Relaxed structures: amorphous SiO2/HfO2 with an oxide layer of 75% In and 25% Y

Each slab has the added oxide between SiO2 below and HfO2 above. Learned potentials melted, quenched and relaxed it. DFT then relaxed only its middle, for up to 12 steps.

A slab (Hf24In6O108Si24Y2), relaxed in r2SCAN:
164
Lattice="10.5 0 0 0 10.5 0 0 0 30" pbc="T T F"
O 2.996 5.014 5.471
O 5.246 6.572 5.812
O 5.366 3.873 5.872
Si 4.455 5.193 6.174
O 0.257 4.085 6.435
O 7.318 8.254 6.406
Si 1.819 4.564 6.538
O 7.016 1.911 6.611
O 10.146 8.079 6.76
Si 5.887 7.631 6.897
O 3.101 0.407 6.992
Si 5.922 2.995 7.132
O 2.465 3.141 7.06
O 4.772 8.794 7.149
O 1.563 6.036 7.202
Si 8.675 8.676 7.244
O 8.685 10.321 7.293
Si 8.118 1.306 7.645
Si 0.922 7.451 7.641
O 2.119 8.527 7.578
Si 3.167 1.871 7.74
Si 3.418 9.474 7.725
O 9.255 2.443 7.756
O 4.248 5.209 7.832
O 4.739 2.2 7.888
Si 10.026 3.853 7.889
O 6.521 4.073 8.223
O 9.201 5.213 8.289
O 6.17 6.789 8.27
Si 5.619 5.339 8.742
O 8.483 7.932 8.67
O 0.644 3.569 9.043
O 7.323 1.287 9.059
O 0.328 7.123 9.134
O 2.486 1.594 9.195
Si 9.276 6.598 9.188
O 3.622 9.763 9.328
Si 1.313 2.434 9.974
O 1.077 9.573 9.977
O 5.633 5.303 10.34
O 8.856 10.073 10.287
Si 7.638 0.644 10.524
O 0.198 1.408 10.57
O 8.725 6.281 10.648
Si 2.611 9.77 10.578
Si 10.37 10.285 10.751
O 6.323 10.406 11.123
O 3.326 5.049 11.26
O 2.741 0.608 11.437
O 1.673 3.178 11.438
O 8.168 1.663 11.685
Si 4.888 4.808 11.675
O 2.828 8.559 11.66
O 5.258 3.209 11.952
Si 2.005 4.662 12.083
O 0.791 5.717 12.171
O 0.037 10.04 12.346
Y 8.961 5.77 12.649
Si 6.091 10.084 12.706
Y 1.345 1.292 12.826
O 9.503 3.675 12.814
O 5.254 5.535 13.043
O 5.015 8.938 13.017
Si 8.661 2.363 13.095
Si 3.406 8.851 13.159
O 5.371 0.93 13.379
Si 5.704 2.539 13.363
O 7.453 9.791 13.432
O 2.373 4.696 13.702
O 10.07 7.543 13.722
O 7.238 2.743 13.813
O 2.744 10.16 13.885
Hf 1.298 6.628 14.031
In 9.312 9.43 13.984
O 9.614 1.377 14.061
O 3.014 7.556 14.055
O 7.831 5.948 14.55
O 4.708 2.963 14.585
O 1.801 1.978 14.813
In 4.19 5.011 14.756
In 3.699 1.097 15.127
Si 7.081 6.615 15.745
O 1.149 6.122 15.845
O 5.402 6.354 15.826
O 7.147 8.236 15.863
Hf 0.303 1.407 15.962
O 9.823 9.932 15.975
O 4.358 9.903 16.333
O 0.049 3.042 16.836
O 1.63 0.287 16.968
O 3.695 4.7 16.992
O 3.7 1.919 17.118
In 1.274 4.619 17.11
Hf 6.128 9.422 17.09
O 7.63 0.114 17.17
O 7.309 6.033 17.303
Si 9.08 9.903 17.43
Hf 5.091 6.094 17.815
Hf 3.189 0.018 17.99
O 9.009 8.531 18.249
O 9.747 0.629 18.33
O 3.553 7.181 18.367
O 5.303 0.381 18.538
O 10.339 5.246 18.538
Hf 3.771 3.167 18.594
O 6 8.073 18.616
In 8.828 6.558 18.74
O 5.464 4.407 18.912
O 2.043 3.937 19.027
O 3.031 1.45 19.556
O 2.353 9.435 19.622
Hf 8.967 1.042 20.103
O 7.367 2.437 20.131
O 7.222 6.164 20.179
Hf 3.057 7.617 20.213
Hf 5.752 0.865 20.314
Hf 0.599 4.733 20.319
O 7.373 10.127 20.336
Hf 6.473 8.078 20.549
Hf 6.542 4.221 20.57
O 1.886 6.196 20.629
In 1.563 0.588 20.675
O 10.203 2.641 20.763
O 4.942 2.814 20.804
O 4.821 6.678 20.819
O 9.754 6.091 20.861
O 4.887 9.566 20.881
O 10.19 10.138 20.851
O 8.418 1.027 22.441
O 3.168 4.505 22.45
O 8.419 4.504 22.442
O 3.181 8.015 22.447
O 8.432 8.015 22.437
O 3.167 1.027 22.452
O 0.448 1.018 22.647
O 5.696 1.017 22.646
O 0.449 4.511 22.648
O 5.697 4.511 22.646
O 0.459 8.014 22.638
O 5.707 8.015 22.634
Hf 4.58 2.764 22.938
Hf 9.832 2.763 22.931
Hf 4.592 6.263 22.928
Hf 9.845 6.262 22.924
Hf 4.592 9.765 22.93
Hf 9.845 9.764 22.922
Hf 1.922 1.015 24.038
Hf 7.175 1.016 24.03
Hf 1.924 4.51 24.037
Hf 7.175 4.51 24.03
Hf 1.93 8.013 24.031
Hf 7.182 8.014 24.022
O 3.218 2.766 24.419
O 8.469 2.765 24.41
O 3.226 6.263 24.401
O 8.477 6.263 24.393
O 3.226 9.766 24.402
O 8.477 9.767 24.391
O 0.774 2.763 24.46
O 6.027 2.765 24.459
O 0.785 6.267 24.455
O 6.037 6.268 24.451
O 0.784 9.761 24.454
O 6.038 9.762 24.452

A slab (Hf24In6O108Si24Y2), relaxed in r2SCAN:
164
Lattice="10.5 0 0 0 10.5 0 0 0 29" pbc="T T F"
O 10.183 8.895 5.188
O 0.717 1.18 5.411
O 10.373 3.712 5.537
O 9.416 6.224 5.459
O 7.665 4.291 5.808
O 4.187 0.811 5.906
Si 0.645 10.102 5.883
O 5.076 3.48 5.951
Si 9.2 7.764 5.954
O 7.568 8.087 6.007
O 2.205 9.547 6.039
O 2.51 2.918 6.088
Si 9.216 4.729 6.112
Si 0.905 2.618 6.213
O 4.89 8.663 6.361
Si 3.995 2.358 6.48
O 5.842 6.102 6.518
Si 6.223 4.49 6.556
Si 3.746 9.859 6.579
Si 6.169 7.696 6.816
O 10.27 10.38 7.216
O 9.73 7.758 7.489
O 9.373 4.705 7.743
O 0.59 2.769 7.833
O 4.166 2.169 8.1
O 6.368 3.982 8.084
Si 9.988 9.17 8.23
O 3.679 10.112 8.199
O 6.127 0.39 8.381
O 6.428 7.874 8.44
Si 10.389 3.931 8.755
O 0.977 9.071 8.85
Si 4.596 0.791 8.862
O 1.018 5.079 8.863
O 8.571 9.499 8.907
Si 7.54 0.211 9.2
O 8.509 1.518 9.173
O 2.772 7.07 9.286
Si 6.459 4.26 9.685
O 7.034 5.747 9.798
Si 1.745 5.959 9.945
Si 6.741 7.314 9.949
Si 1.847 8.281 9.957
O 9.991 3.446 10.199
O 4.044 0.89 10.4
Si 8.771 2.445 10.477
O 7.464 3.332 10.569
O 5.167 3.95 10.658
O 0.888 7.148 10.708
O 7.163 10.427 10.748
O 7.971 7.917 10.849
O 2.639 9.247 10.942
O 2.277 4.881 11.018
O 5.507 7.561 10.956
Si 2.899 0.273 11.446
O 1.346 0.931 11.415
O 9.747 9.741 11.362
Si 8.149 9.366 11.556
O 9.215 1.699 11.852
Si 10.422 0.537 12.085
Si 5.412 3.955 12.304
Si 2.887 5.28 12.423
O 3.69 6.644 12.37
Si 5.292 6.926 12.443
O 6.021 5.444 12.597
O 3.419 0.366 12.935
O 3.848 4.038 12.921
O 7.734 9.632 13.088
O 6.257 2.887 13.191
O 1.794 5.447 13.595
O 10.344 0.325 13.674
O 5.667 7.761 13.726
In 7.646 0.991 13.858
O 0.159 7.413 14.369
Si 1.537 6.662 14.735
O 8.35 2.602 14.934
O 0.834 3.084 14.897
In 3.322 0.507 14.962
O 2.823 7.523 15.014
Y 2.972 3.861 15.25
In 10.18 9.146 15.22
O 4.357 2.31 15.269
In 6.39 3.716 15.333
In 9.849 4.454 15.305
In 10.22 1.513 15.549
Y 4.888 7.66 15.653
O 8.587 10.455 15.69
O 1.336 0.021 15.813
O 4.782 5.161 15.777
O 8.038 5.183 15.767
O 1.18 5.561 15.92
O 4.712 9.861 15.873
O 10.084 9.101 17.441
O 6.46 3.819 17.504
O 2.907 3.896 17.516
O 9.982 3.904 17.464
O 6.531 9.069 17.546
O 10.034 1.191 17.642
O 6.381 6.418 17.649
O 3.023 1.141 17.66
O 6.519 1.104 17.656
O 3.05 6.397 17.747
O 2.993 9.131 17.711
O 9.928 6.368 17.772
Hf 8.18 10.34 17.834
Hf 8.177 5.173 17.912
Hf 4.785 10.321 17.892
Hf 4.71 5.105 17.954
Hf 1.226 5.194 18.016
Hf 1.349 10.325 17.982
Hf 2.983 2.498 19.149
Hf 6.481 2.467 19.148
Hf 9.966 2.551 19.165
Hf 3.017 7.786 19.219
Hf 6.507 7.773 19.182
Hf 9.987 7.803 19.174
O 8.224 3.675 19.324
O 8.291 8.938 19.333
O 4.724 3.638 19.35
O 1.206 3.664 19.377
O 1.202 8.904 19.448
O 4.794 8.91 19.401
O 1.252 1.138 19.607
O 4.752 1.141 19.608
O 8.267 1.131 19.565
O 1.251 6.402 19.637
O 4.763 6.376 19.644
O 8.168 6.401 19.614
O 2.989 2.288 21.296
O 6.489 2.285 21.297
O 9.995 2.29 21.298
O 2.988 7.537 21.295
O 6.492 7.534 21.293
O 10 7.54 21.296
O 2.986 5.01 21.493
O 6.488 5.007 21.49
O 9.989 5.01 21.489
O 2.99 10.26 21.496
O 6.489 10.258 21.49
O 9.991 10.26 21.495
Hf 1.24 0.875 21.782
Hf 4.739 0.874 21.781
Hf 8.239 0.872 21.782
Hf 1.238 6.127 21.779
Hf 4.737 6.122 21.775
Hf 8.238 6.122 21.777
Hf 2.985 3.537 22.882
Hf 6.486 3.536 22.881
Hf 9.989 3.539 22.882
Hf 2.99 8.786 22.882
Hf 6.489 8.784 22.879
Hf 9.992 8.788 22.884
O 4.74 7.489 23.248
O 8.24 7.491 23.248
O 1.239 2.246 23.255
O 4.737 2.241 23.255
O 8.235 2.241 23.253
O 1.235 4.688 23.308
O 4.737 4.682 23.303
O 8.237 4.683 23.304
O 1.239 7.494 23.255
O 1.241 9.936 23.312
O 4.741 9.931 23.306
O 8.238 9.932 23.307

A slab (Hf24In6O108Si24Y2), relaxed in r2SCAN:
164
Lattice="10.5 0 0 0 10.5 0 0 0 29" pbc="T T F"
O 1.71 0.561 5.216
O 2.025 3.406 5.343
O 2.77 6.049 5.606
O 9.518 6.581 5.596
O 8.828 3.955 5.654
O 4.935 7.755 5.719
O 2.35 8.626 5.723
O 10.242 9.147 5.689
Si 1.447 2 5.937
O 10.325 1.927 6.059
Si 1.227 9.735 6.059
O 7.623 1.511 6.164
Si 3.375 7.465 6.174
Si 2.111 4.739 6.319
O 7.717 8.217 6.27
Si 8.882 2.516 6.431
Si 9.522 5.212 6.438
Si 9.323 7.994 6.378
Si 6.15 8.318 6.69
O 0.576 4.932 6.818
O 5.924 9.937 6.782
Si 6.875 0.625 7.33
O 2.175 1.933 7.394
O 3.033 4.495 7.615
O 1.116 10.161 7.649
O 8.635 5.38 7.806
O 3.365 7.484 7.799
O 9.944 7.774 7.884
O 8.842 2.826 8.029
O 5.944 7.46 8.07
O 8.086 10.448 8.175
O 5.98 1.523 8.323
Si 1.67 0.915 8.546
Si 8.258 4.146 8.781
Si 4.543 7.228 8.889
O 6.67 3.954 9.004
Si 3.384 4.447 9.175
O 2.999 0.281 9.29
Si 5.774 2.668 9.43
O 4.255 3.131 9.477
O 4.305 5.757 9.513
Si 9.841 7.768 9.493
O 0.877 1.779 9.663
Si 8.386 10.212 9.739
O 4.377 8.48 9.925
O 9.743 9.357 9.917
O 8.419 7.149 10.041
O 2.043 4.184 10.057
O 8.907 4.329 10.229
O 0.583 7.026 10.21
O 7.128 9.381 10.4
Si 3.375 9.686 10.42
O 8.495 1.094 10.554
Si 1.441 2.859 10.783
O 6.138 2.116 10.913
O 1.987 9.04 10.914
Si 7.493 7.968 11.111
Si 1.59 7.543 11.417
Si 7.445 1.593 11.687
O 0.174 3.273 11.746
O 2.888 6.663 11.704
O 4.024 10.401 11.72
Si 9.248 4.029 11.763
O 6.346 7.051 11.813
O 2.366 2.175 11.901
O 8.196 2.904 12.386
O 8.449 8.312 12.414
O 9.234 5.272 12.739
O 0.704 7.775 12.754
O 7.318 0.613 12.944
In 4.412 6.831 13.076
Si 3.914 10.316 13.34
In 1.145 1.58 13.407
In 7.789 6.45 13.436
O 10.075 0.251 13.532
O 4.718 8.855 13.64
Hf 9.969 8.828 13.762
O 2.447 0.042 14.021
O 4.93 0.829 14.088
O 6.05 5.83 14.299
In 8.485 1.799 14.424
In 6.509 9.657 14.412
O 3.203 6.362 14.639
O 10.377 2.647 14.771
O 8.237 7.993 14.88
O 6.851 2.908 15.173
O 8.005 0.097 15.53
O 0.468 8.326 15.519
Hf 6.579 4.8 15.911
Y 5.067 1.834 15.983
Hf 2.015 6.779 16.011
O 8.589 4.882 16.059
O 1.135 4.981 16.07
O 5.631 9.799 16.346
O 3.12 8.684 16.396
Hf 10.186 3.785 16.462
O 4.804 3.982 16.502
In 9.119 8.061 16.81
Y 1.38 10.11 16.899
Si 4.308 9.443 17.203
O 9.068 2.035 17.3
O 3.615 0.485 17.435
Hf 7.939 0.224 17.521
O 6.164 6.144 17.515
O 9.813 9.95 17.582
O 6.358 1.483 17.673
O 1.194 1.765 17.666
O 10.289 6.723 17.709
O 2.997 6.359 17.777
O 7.525 8.719 18.134
Hf 4.39 4.88 18.277
O 4.699 8.637 18.593
O 10.167 3.969 18.714
O 3.177 3.449 18.812
O 1.945 9.168 18.785
Hf 2.854 1.594 19.12
Hf 10.104 1.984 19.073
O 6.025 4 19.093
Hf 6.444 7.306 19.114
Hf 10.025 5.853 19.367
Hf 2.878 7.628 19.405
Hf 6.35 2.194 19.515
O 8.217 1.183 19.682
O 8.118 6.317 19.838
O 4.707 1.139 19.92
O 4.685 6.351 19.855
O 1.145 1.094 20.006
O 1.339 6.325 19.969
O 9.956 7.572 21.55
O 2.957 2.322 21.559
O 6.457 2.329 21.565
O 9.951 2.326 21.554
O 2.966 7.571 21.555
O 6.472 7.577 21.559
O 2.964 10.295 21.747
O 9.959 10.298 21.744
O 2.962 5.043 21.755
O 6.461 5.05 21.762
O 9.961 5.044 21.751
O 6.462 10.299 21.754
Hf 1.21 0.911 22.033
Hf 4.712 0.914 22.045
Hf 8.21 0.918 22.039
Hf 1.211 6.157 22.037
Hf 4.712 6.162 22.044
Hf 8.214 6.165 22.041
Hf 2.958 3.572 23.147
Hf 9.958 3.573 23.143
Hf 2.964 8.825 23.137
Hf 6.467 8.827 23.143
Hf 9.962 8.826 23.133
Hf 6.459 3.579 23.151
O 1.203 2.277 23.508
O 4.705 2.28 23.521
O 8.21 2.284 23.517
O 1.212 7.529 23.503
O 4.717 7.53 23.514
O 8.222 7.533 23.516
O 1.209 4.72 23.571
O 4.706 4.723 23.575
O 8.211 4.728 23.572
O 1.213 9.971 23.558
O 4.712 9.971 23.567
O 8.215 9.977 23.565

A slab (Hf24In6O108Si24Y2), relaxed in r2SCAN:
164
Lattice="10.5 0 0 0 10.5 0 0 0 29" pbc="T T F"
O 8.546 9.016 5.198
O 9.991 1.163 5.395
O 8.214 6.169 5.428
O 1.482 3.083 5.823
O 9.409 3.753 5.841
Si 9.007 10.452 5.95
O 6.736 4.058 6.024
Si 7.879 7.685 5.962
O 2.165 5.665 6.107
O 6.249 7.796 6.117
O 7.59 0.715 6.166
Si 10.462 2.546 6.184
Si 8.198 4.75 6.271
O 4.088 3.887 6.444
O 3.49 7.952 6.41
Si 2.477 4.132 6.591
O 5.176 10.099 6.633
Si 4.969 8.501 6.855
Si 2.273 7.023 7.005
Si 5.566 3.624 7.072
O 0.841 7.789 7.054
Si 6.334 0.602 7.185
O 9.816 9.944 7.275
O 5.664 2.043 7.385
O 8.616 7.689 7.399
O 10.492 2.224 7.767
Si 10.016 8.405 7.776
O 8.33 4.993 7.887
O 2.137 4.033 8.176
O 4.992 8.235 8.444
O 6.987 0.029 8.55
O 5.89 4.426 8.471
O 2.608 6.528 8.53
Si 7.31 4.896 9.151
Si 0.133 1.795 9.308
Si 2.413 5.074 9.345
O 10.189 8.247 9.343
O 1.401 0.803 9.532
Si 3.779 7.974 9.525
O 2.574 9.009 9.516
O 9.252 1.044 9.555
Si 7.836 0.417 9.881
O 3.883 4.918 9.883
O 7.473 6.276 10.017
O 7.635 3.653 10.161
O 0.232 2.996 10.349
O 1.344 5.281 10.486
Si 1.859 10.129 10.563
O 8.244 9.564 10.662
O 6.963 1.375 10.798
Si 9.676 8.811 10.778
O 4.213 7.473 10.963
Si 4.048 4.203 11.33
Si 0.331 4.274 11.323
O 9.468 5.104 11.271
O 0.478 9.617 11.291
O 3.095 2.935 11.402
O 5.596 3.9 11.441
Si 8.394 6.265 11.381
Si 6.861 2.867 11.47
O 2.981 10.406 11.644
O 9.273 7.579 11.716
O 3.612 5.335 12.379
Si 3.714 6.94 12.483
In 3.803 1.471 12.589
O 7.44 6.011 12.649
O 5.8 1.895 12.805
O 7.785 3.355 12.788
O 0.727 3.963 12.825
O 2.372 7.591 12.992
Si 7.446 4.714 13.622
O 4.827 7.098 13.688
O 5.973 4.667 14.291
In 6.698 0.983 14.362
O 8.729 0.935 14.479
O 3.421 1.623 14.613
In 10.496 3.991 14.708
O 8.618 4.963 14.745
Si 5.032 5.902 14.803
Y 2.092 7.392 15.122
O 5.577 9.833 15.149
O 3.53 5.337 15.15
O 0.244 8.638 15.486
O 8.1 8.611 15.461
O 1.13 2.65 15.696
O 0.558 5.775 15.713
In 3.255 3.373 15.804
In 9.214 6.912 15.802
Hf 9.333 10.148 15.766
Hf 4.027 0.258 15.978
O 5.721 1.849 16.012
O 5.723 6.508 16.113
O 2.805 9.233 16.173
Y 6.463 8.819 17.005
O 7.972 0.131 17.312
O 0.144 0.338 17.267
O 2.828 1.286 17.394
O 4.815 3.857 17.482
O 7.783 6.931 17.546
O 2.361 6.988 17.535
O 10.131 3.881 17.566
O 2.224 3.958 17.638
Hf 0.901 2.201 17.736
O 7.345 3.87 17.745
O 10.276 7.281 17.7
In 1.154 8.965 17.657
O 5.053 0.055 17.89
Hf 6.127 2.219 17.904
Hf 0.834 5.537 17.97
Hf 6.14 5.639 17.999
O 5.229 7.618 18.379
Hf 8.871 0.213 19.169
Hf 3.555 0.558 19.176
O 9.936 2.009 19.211
Hf 3.532 3.847 19.194
Hf 8.797 3.797 19.162
Hf 3.52 7.2 19.171
Hf 8.864 7.366 19.235
O 10.115 9.14 19.303
O 4.746 2.186 19.438
O 4.676 5.472 19.439
O 2.591 9.16 19.385
O 9.938 5.532 19.473
O 7.436 1.963 19.558
O 2.123 2.095 19.618
O 7.545 9.05 19.591
O 2.141 5.539 19.656
O 7.401 5.605 19.678
O 3.335 0.315 21.289
O 8.587 0.317 21.298
O 3.334 3.819 21.291
O 8.584 3.82 21.298
O 3.336 7.317 21.289
O 8.587 7.316 21.297
O 0.808 0.322 21.489
O 6.06 0.324 21.488
O 0.806 3.822 21.486
O 6.059 3.823 21.489
O 0.809 7.321 21.488
O 6.06 7.323 21.491
Hf 1.922 2.073 21.773
Hf 7.174 2.073 21.781
Hf 1.923 5.572 21.774
Hf 7.174 5.573 21.783
Hf 1.924 9.072 21.774
Hf 7.175 9.073 21.782
Hf 4.587 0.321 22.874
Hf 9.839 0.321 22.881
Hf 4.587 3.821 22.875
Hf 9.839 3.821 22.88
Hf 4.587 7.322 22.876
Hf 9.839 7.321 22.88
O 3.292 2.07 23.244
O 3.294 5.573 23.246
O 3.294 9.069 23.247
O 0.485 2.073 23.302
O 5.733 2.072 23.302
O 8.544 2.073 23.254
O 0.487 5.571 23.3
O 5.734 5.571 23.303
O 8.544 5.573 23.256
O 0.486 9.073 23.301
O 5.734 9.074 23.302
O 8.546 9.069 23.255

A slab (Hf24In6O108Si24Y2), relaxed in r2SCAN:
164
Lattice="10.5 0 0 0 10.5 0 0 0 29" pbc="T T F"
O 1.194 2.421 5.118
O 9.444 0.815 5.477
O 3.773 2.955 5.543
O 1.853 4.984 5.5
O 1.628 7.661 5.595
Si 2.246 3.444 5.835
O 3.962 6.274 5.822
O 5.391 8.342 5.751
O 7.312 9.922 5.776
O 5.031 0.62 5.891
Si 0.433 1.247 5.939
O 1.341 10.381 5.896
O 9.752 8.802 6.066
Si 2.404 6.354 6.19
O 6.418 5.698 6.322
Si 0.856 8.887 6.334
Si 8.786 10.09 6.329
Si 4.861 2.137 6.45
Si 5.823 9.786 6.365
O 6.269 3.005 6.462
Si 5.295 6.881 6.465
Si 6.443 4.4 7.314
O 0.125 1.775 7.443
O 2.088 3.343 7.434
O 2.34 6.485 7.819
O 1.108 8.76 7.931
O 8.699 10.322 7.944
O 4.353 1.982 8.001
O 5.719 9.681 7.994
O 5.27 7.155 8.067
O 5.158 4.375 8.31
O 7.704 4.504 8.345
Si 0.986 2.712 8.423
Si 1.553 7.498 8.833
Si 5.941 8.342 8.922
O 0.121 3.906 9.07
O 7.552 8.259 9.092
Si 4.698 3.066 9.198
O 0.331 6.628 9.399
Si 8.454 9.6 9.364
O 1.45 1.74 9.649
Si 7.912 4.351 9.931
Si 0.124 5.179 10.036
O 2.502 8.035 10.001
O 5.788 2.222 10.087
O 8.35 2.765 10.071
O 3.54 3.61 10.232
O 7.576 0.184 10.263
O 9.698 9.183 10.255
O 5.363 8.373 10.428
Si 7.24 1.714 10.62
O 9.129 5.195 10.622
O 6.604 4.759 10.745
O 1.261 4.852 11.13
Si 1.43 1.219 11.183
O 2.275 10.34 11.302
Si 2.356 8.727 11.445
Si 2.577 3.946 11.512
O 0 0.932 11.913
Si 5.18 8.739 11.999
O 2.001 2.499 12.059
O 7.453 1.999 12.237
O 5.238 10.305 12.197
O 1.137 8.096 12.297
O 3.635 8.217 12.337
Y 9.747 9.336 12.357
In 6.559 4.12 12.649
O 3.12 4.857 12.725
O 6.134 7.957 13.053
Y 9.659 2.63 13.197
O 5.12 2.793 13.335
O 8.422 4.381 13.536
In 6.139 0.933 13.579
In 2.163 6.688 13.68
O 8.069 10.228 13.658
O 5.621 5.546 13.834
Si 6.168 6.964 14.356
In 4.144 4.167 14.544
O 0.246 6.599 14.5
O 10.283 9.437 14.624
O 0.206 3.76 14.739
O 7.691 6.807 14.872
Si 8.978 10.349 15.011
O 9.417 1.432 15.066
Hf 9.254 5.412 15.1
O 3.163 5.771 15.28
O 2.328 8.27 15.285
O 5.966 0.908 15.591
O 5.391 7.473 15.704
Hf 0.434 8.048 16.102
O 5.05 3.455 16.215
Hf 10.494 2.698 16.448
O 8.422 9.739 16.377
O 8.749 4.052 16.532
Si 5.378 1.957 16.632
Hf 3.5 7.314 16.617
O 9.373 6.886 16.742
O 1.444 1.484 17.046
In 7.454 7.574 17.114
O 1.539 6.669 17.215
O 4.188 1.347 17.572
O 0.942 9.302 17.671
O 0.704 3.99 17.81
O 6.511 2.129 17.884
O 6.354 9.114 17.909
O 9.236 1.839 18.035
O 3.627 8.955 17.992
O 6.824 5.6 18.078
Hf 2.481 0.197 18.151
In 7.818 0.166 18.19
Hf 7.797 3.783 18.289
O 3.734 6.167 18.369
Hf 1.818 5.48 18.811
O 8.858 9.022 19.027
O 3.953 3.818 19.354
Hf 4.922 2.119 19.535
Hf 0.05 2.565 19.528
Hf 5.295 5.47 19.472
Hf 0.167 8.956 19.514
Hf 5.119 9.226 19.456
O 9.09 3.814 19.72
O 1.001 0.396 19.787
O 3.738 0.411 19.803
O 6.403 0.373 19.912
O 6.413 3.745 19.949
O 1.185 7.2 19.879
O 5.851 7.385 19.974
O 1.403 3.873 20.091
O 5.204 2.103 21.631
O 10.454 2.105 21.63
O 5.202 5.606 21.63
O 10.452 5.606 21.628
O 5.202 9.104 21.628
O 10.453 9.107 21.628
O 2.482 2.097 21.826
O 7.731 2.099 21.826
O 2.481 5.596 21.825
O 7.731 5.597 21.828
O 2.481 9.098 21.825
O 7.731 9.098 21.825
Hf 1.368 0.348 22.114
Hf 6.618 0.347 22.113
Hf 1.369 3.847 22.113
Hf 6.619 3.849 22.115
Hf 1.369 7.348 22.112
Hf 6.618 7.348 22.114
Hf 3.954 2.097 23.215
Hf 9.205 2.098 23.215
Hf 3.953 5.597 23.215
Hf 9.205 5.598 23.213
Hf 3.954 9.096 23.213
Hf 9.204 9.097 23.214
O 2.809 0.346 23.64
O 5.25 0.349 23.586
O 8.059 0.347 23.638
O 0 0.352 23.587
O 2.808 3.846 23.64
O 8.059 3.847 23.642
O 0 3.853 23.584
O 5.249 3.852 23.586
O 2.809 7.346 23.638
O 8.06 7.347 23.639
O 0 7.353 23.584
O 5.249 7.352 23.587

A slab (Hf24In6O108Si24Y2), relaxed in r2SCAN:
164
Lattice="10.5 0 0 0 10.5 0 0 0 29" pbc="T T F"
O 4.05 3.231 5.17
O 6.595 4.036 5.243
O 1.349 4.02 5.423
O 7.47 6.649 5.433
O 6.12 1.372 5.58
O 5.039 7.69 5.588
O 3.249 5.728 5.653
Si 5.555 2.891 5.755
O 9.084 4.483 5.841
O 6.96 9.418 5.79
Si 2.902 4.169 5.903
Si 7.578 5.099 6.007
Si 6.583 7.89 6.069
O 8.576 0.774 6.261
Si 0.034 3.964 6.407
Si 3.808 7.034 6.417
Si 7.029 0.372 6.516
O 2.605 8.134 6.527
O 0.008 2.388 6.795
O 0.534 10.145 6.759
Si 9.966 0.881 7.071
O 5.448 2.96 7.361
Si 1.488 8.949 7.412
O 2.979 3.756 7.494
O 6.995 5.216 7.542
O 0.316 5.029 7.598
O 6.71 7.757 7.694
O 4.504 6.445 7.791
O 0.514 7.755 7.968
O 6.599 0.377 8.14
Si 4.164 3.02 8.318
Si 6.077 6.374 8.261
O 2.411 9.719 8.498
O 9.461 0.794 8.601
Si 0.559 6.25 8.609
O 3.743 1.508 8.726
Si 7.851 0.662 9.191
O 1.979 6.048 9.389
Si 2.965 0.324 9.524
O 4.591 3.862 9.628
O 9.888 6.064 9.757
O 6.247 6.428 9.855
O 7.764 2.01 10.069
O 7.797 9.859 10.114
O 1.753 0.86 10.405
O 4.012 9.965 10.449
O 10.385 3.561 10.571
In 10.466 1.614 10.935
Si 10.14 5.071 11.035
Si 2.263 6.2 10.988
Si 4.598 4.135 11.227
O 2.52 7.78 11.262
O 3.49 5.275 11.508
Si 3.682 8.881 11.625
Si 8.083 9.774 11.708
In 6.674 2.384 11.75
O 6.044 4.641 11.8
O 0.946 5.711 11.779
Hf 6.495 6.809 11.797
O 9.677 10.293 11.815
O 4.545 2.626 11.917
O 5.009 8.048 11.972
O 8.893 5.101 12.128
O 7.884 8.224 12.06
O 7.111 0.372 12.467
O 2.969 9.788 12.785
O 0.983 1.425 12.927
In 0.865 9.748 12.961
O 8.136 2.74 13.206
Si 8.948 4.139 13.476
Y 3.625 1.318 13.646
O 10.473 3.751 13.793
O 6.593 6.761 13.94
O 0.527 8.167 14.116
Si 0.935 2.517 14.18
O 2.45 2.898 14.454
In 7.497 1.161 14.603
O 5.433 1.635 14.736
O 8.298 4.91 14.701
O 5.027 9.195 14.889
O 8.131 9.763 14.856
Si 6.885 5.612 15.072
O 5.65 4.653 15.248
Hf 6.788 8.479 15.326
O 0.245 1.647 15.383
O 2.598 0.344 15.564
Si 0.933 8.189 15.688
O 2.556 8.19 15.934
Si 1.117 0.559 16.255
O 7.552 2.344 16.316
O 0.376 9.633 16.281
In 5.531 2.956 16.351
O 7.215 6.567 16.381
Hf 4.012 9.505 16.54
O 0.489 6.951 16.603
O 6.353 9.316 17.084
Y 2.328 6.331 17.6
O 1.35 1.182 17.724
O 4.126 0.804 17.845
O 4.334 3.85 17.803
O 4.06 7.923 17.868
O 9.269 0.752 18.027
O 1.782 4.207 18.012
O 9.324 4.388 17.967
Hf 8.293 2.599 18.215
O 8.751 7.942 18.237
Hf 8.044 5.949 18.32
Hf 2.723 2.533 18.442
Hf 7.835 9.809 18.457
O 6.886 4.054 18.606
O 6.843 1.231 18.855
O 6.3 6.337 19.285
O 1.102 6.42 19.372
O 1.013 9.476 19.381
Hf 5.116 0.608 19.645
Hf 0.147 0.754 19.596
In 0.274 4.383 19.592
Hf 5.183 4.506 19.574
Hf 4.96 7.853 19.635
Hf 10.335 7.922 19.622
O 6.339 9.369 19.726
O 1.426 2.39 19.938
O 9.243 2.516 20.04
O 4.183 2.564 20.025
O 3.89 6.02 20.011
O 9.059 6.095 20.08
O 3.865 9.57 20.137
O 9.073 9.701 20.136
O 5.083 0.821 21.738
O 10.331 0.822 21.732
O 5.08 4.318 21.739
O 10.329 4.319 21.734
O 5.078 7.816 21.733
O 10.327 7.817 21.727
O 2.553 0.821 21.932
O 7.8 0.817 21.929
O 2.55 4.319 21.933
O 7.799 4.316 21.931
O 2.546 7.819 21.922
O 7.798 7.818 21.921
Hf 3.667 2.57 22.223
Hf 8.915 2.568 22.216
Hf 3.664 6.07 22.217
Hf 8.914 6.068 22.21
Hf 3.664 9.568 22.214
Hf 8.914 9.567 22.209
Hf 1.077 0.817 23.32
Hf 6.328 0.815 23.323
Hf 1.075 4.318 23.322
Hf 6.327 4.317 23.324
Hf 1.075 7.818 23.314
Hf 6.327 7.816 23.317
O 2.22 2.569 23.746
O 5.029 2.571 23.703
O 7.472 2.565 23.743
O 10.278 2.57 23.694
O 2.219 6.071 23.74
O 5.028 6.071 23.694
O 7.472 6.069 23.738
O 10.276 6.073 23.69
O 2.221 9.565 23.739
O 5.03 9.566 23.689
O 7.473 9.564 23.739
O 10.279 9.569 23.684
